Relaxed structures from a DFT study of these cases:
- H2O adsorbed on a full inhibitor layer of trimethoxy(propyl)silane (bound by Si(nPr)(OMe)3 → SiC5H13O2* + CH2O* + ½ H2; 2.0 per nm²) on bare Mo(110)
- the reaction C5H13O2Si* + H2O → C5H14O2Si + OH* at a full inhibitor layer of trimethoxy(propyl)silane (bound by Si(nPr)(OMe)3 → SiC5H13O2* + CH2O* + ½ H2; 2.0 per nm²) on bare Mo(110)
- the reaction C5H13O2Si* + H2O → C5H14O3Si + H* at a full inhibitor layer of trimethoxy(propyl)silane (bound by Si(nPr)(OMe)3 → SiC5H13O2* + CH2O* + ½ H2; 2.0 per nm²) on bare Mo(110)

They can include metastable forms and reference structures, such as a clean host or a free molecule. Learned potentials proposed many of the starting structures, and made any amorphous part.

A slab (C13H33Mo88O7Si2), relaxed in r2SCAN+rVV10 with the first 44 atoms held:
143
Lattice="12.9631 0 0 -6.1003 11.8623 0 0 0 27.5" pbc="T T F"
Mo 6.482 0 6
Mo 9.15 0.539 6
Mo 11.819 1.078 6
Mo 1.525 1.618 6
Mo 4.194 2.157 6
Mo 6.863 2.696 6
Mo 9.532 3.235 6
Mo -0.762 3.774 6
Mo 1.906 4.314 6
Mo 4.575 4.853 6
Mo 7.244 5.392 6
Mo -3.05 5.931 6
Mo -0.381 6.47 6
Mo 2.288 7.01 6
Mo 4.956 7.549 6
Mo 7.625 8.088 6
Mo -2.669 8.627 6
Mo 0 9.166 6
Mo 2.669 9.706 6
Mo 5.338 10.245 6
Mo -4.956 10.784 6
Mo -2.288 11.323 6
Mo 0 0 8.223
Mo 2.669 0.539 8.223
Mo 5.338 1.078 8.223
Mo 8.007 1.618 8.223
Mo 10.676 2.157 8.223
Mo 0.381 2.696 8.223
Mo 3.05 3.235 8.223
Mo 5.719 3.774 8.223
Mo 8.388 4.314 8.223
Mo -1.906 4.853 8.223
Mo 0.763 5.392 8.223
Mo 3.431 5.931 8.223
Mo 6.1 6.47 8.223
Mo 8.769 7.01 8.223
Mo -1.525 7.549 8.223
Mo 1.144 8.088 8.223
Mo 3.813 8.627 8.223
Mo 6.482 9.166 8.223
Mo -3.813 9.706 8.223
Mo -1.144 10.245 8.223
Mo 1.525 10.784 8.223
Mo 4.194 11.323 8.223
Mo 4.196 2.169 10.436
Mo -0.374 6.488 10.393
Mo 2.656 9.712 10.407
Mo -4.984 10.793 10.437
Mo -2.293 11.321 10.449
Mo 6.489 0.001 10.457
Mo 9.146 0.52 10.482
Mo 11.816 1.068 10.465
Mo 1.525 1.619 10.458
Mo 6.865 2.69 10.461
Mo 9.517 3.216 10.459
Mo -0.752 3.773 10.462
Mo 1.913 4.314 10.469
Mo 4.58 4.861 10.493
Mo 7.238 5.393 10.458
Mo -3.047 5.942 10.461
Mo 2.29 6.992 10.457
Mo 4.974 7.538 10.463
Mo 7.629 8.099 10.486
Mo -2.66 8.638 10.45
Mo 0.013 9.184 10.473
Mo 5.325 10.247 10.466
Mo 5.277 1.109 12.545
Mo 3.81 8.608 12.526
Mo -0.001 0.003 12.571
Mo 2.671 0.565 12.6
Mo 10.69 2.134 12.601
Mo 3.043 3.22 12.629
Mo 8.419 4.329 12.574
Mo -1.878 4.813 12.582
Mo 0.67 5.416 12.583
Mo 6.099 6.487 12.631
Mo 8.841 6.968 12.626
Mo -1.486 7.547 12.62
Mo 1.109 8.089 12.603
Mo -3.816 9.77 12.592
Mo 4.218 11.305 12.639
Mo 8.01 1.587 12.703
Mo 0.439 2.722 12.663
Mo 5.8 3.812 12.691
Mo 3.458 5.928 12.69
Mo 6.535 9.165 12.675
Mo -1.193 10.186 12.713
Mo 1.495 10.782 12.694
H 10.002 3.69 13.711
C 1.479 4.194 14.322
O 2.879 4.48 14.279
O -2.759 7.616 14.262
C -2.557 9.033 14.355
O 0.25 10.561 14.38
C 1.166 9.516 14.491
H 0.933 5.159 14.611
H -3.564 9.51 14.619
O 6.242 8.02 14.65
H 0.664 8.518 14.653
Si 6.078 1.859 14.81
O 7.813 1.789 14.895
O 5.857 3.558 14.946
Si 4.53 8.396 14.903
H 1.245 3.509 15.146
H -1.925 9.28 15.213
H 1.904 9.686 15.278
H 8.117 7.602 15.415
H 3.672 0.294 15.653
H 9.668 1.452 15.691
H 7.67 4.236 15.718
H 6.335 5.407 15.677
H 4.236 6.082 15.666
H 1.94 7.013 15.704
C 7.195 8.09 15.733
H 8.557 0.073 15.807
O 4.51 9.835 15.758
C 8.633 1.161 15.883
C 6.593 4.367 15.865
H 3.403 2.788 15.95
H 7.389 9.136 15.975
C 4.04 7.048 16.148
C 5.535 1.054 16.427
H 6.077 0.104 16.463
C 4.031 0.802 16.56
C 2.578 7.065 16.594
H 6.786 7.577 16.606
H 2.167 1.886 16.839
C 3.239 2.085 16.771
H 8.329 1.492 16.878
H 6.314 4.097 16.888
H 2.458 4.953 17.03
H 4.688 7.075 17.035
H 2.339 8.016 17.086
C 4.681 10.056 17.144
H 5.888 1.658 17.275
H 5.648 10.534 17.33
H 3.847 0.114 17.393
C 2.237 5.904 17.52
H 3.893 10.725 17.502
H 3.546 2.582 17.696
H 4.631 9.129 17.724
H 1.18 5.905 17.799
H 2.828 5.948 18.439
